Relaxed crystal structures

Ga2MoO6 (P42/mnm), relaxed in r2SCAN+U:
{"group": "P4_2/mnm", "cell": {"a": 4.576, "c": 8.868}, "sites": [["Mo", "2a", 0, 0, 0], ["Ga", "4e", 0, 0, 0.3362], ["O", "4f", 0.2986, 0.2986, 0], ["O", "8j", 0.3044, 0.3044, 0.339]]}

Ni2Mo3O12 (Pbcn), relaxed in r2SCAN+U:
{"group": "Pbcn", "cell": {"a": 12.864, "b": 8.99, "c": 8.903}, "sites": [["Ni", "8d", 0.3829, 0.2488, 0.4685], ["Mo", "4c", 0, 0.4915, 0.25], ["Mo", "8d", 0.354, 0.4155, 0.1364], ["O", "8d", 0.1354, 0.114, 0.1205], ["O", "8d", 0.0509, 0.3836, 0.1042], ["O", "8d", 0.2562, 0.3459, 0.0219], ["O", "8d", 0.3975, 0.107, 0.3152], ["O", "8d", 0.4712, 0.3343, 0.0832], ["O", "8d", 0.324, 0.3797, 0.3305]]}

Cr2MoO6 (Pbcn), relaxed in r2SCAN+U:
{"group": "Pbcn", "cell": {"a": 4.451, "b": 16.543, "c": 4.973}, "sites": [["Cr", "4c", 0, 0.0488, 0.25], ["Mo", "4c", 0, 0.3818, 0.25], ["Cr", "4c", 0, 0.7164, 0.25], ["O", "8d", 0.2725, 0.1267, 0.427], ["O", "8d", 0.2659, 0.4596, 0.4096], ["O", "8d", 0.2674, 0.7963, 0.4165]]}

Cr2MoO6 (P321), relaxed in r2SCAN+U:
{"group": "P321", "cell": {"a": 8.476, "c": 4.437}, "sites": [["Mo", "1a", 0, 0, 0], ["Mo", "2d", "1/3", "2/3", 0.5032], ["Cr", "3e", 0.3519, 0, 0], ["Cr", "3f", 0.686, 0, 0.5], ["O", "6g", 0.0984, 0.2182, 0.7662], ["O", "6g", 0.4268, 0.5429, 0.7404], ["O", "6g", 0.2299, 0.7808, 0.2663]]}

Cr2MoO6 (P-421m), relaxed in r2SCAN+U:
{"group": "P-42_1m", "cell": {"a": 4.497, "c": 9.107}, "sites": [["Mo", "2c", 0, 0.5, 0.0967], ["Cr", "2c", 0, 0.5, 0.426], ["Cr", "2c", 0, 0.5, 0.7428], ["O", "4e", 0.3006, 0.8006, 0.0832], ["O", "4e", 0.3014, 0.8014, 0.4175], ["O", "4e", 0.3054, 0.8054, 0.7428]]}
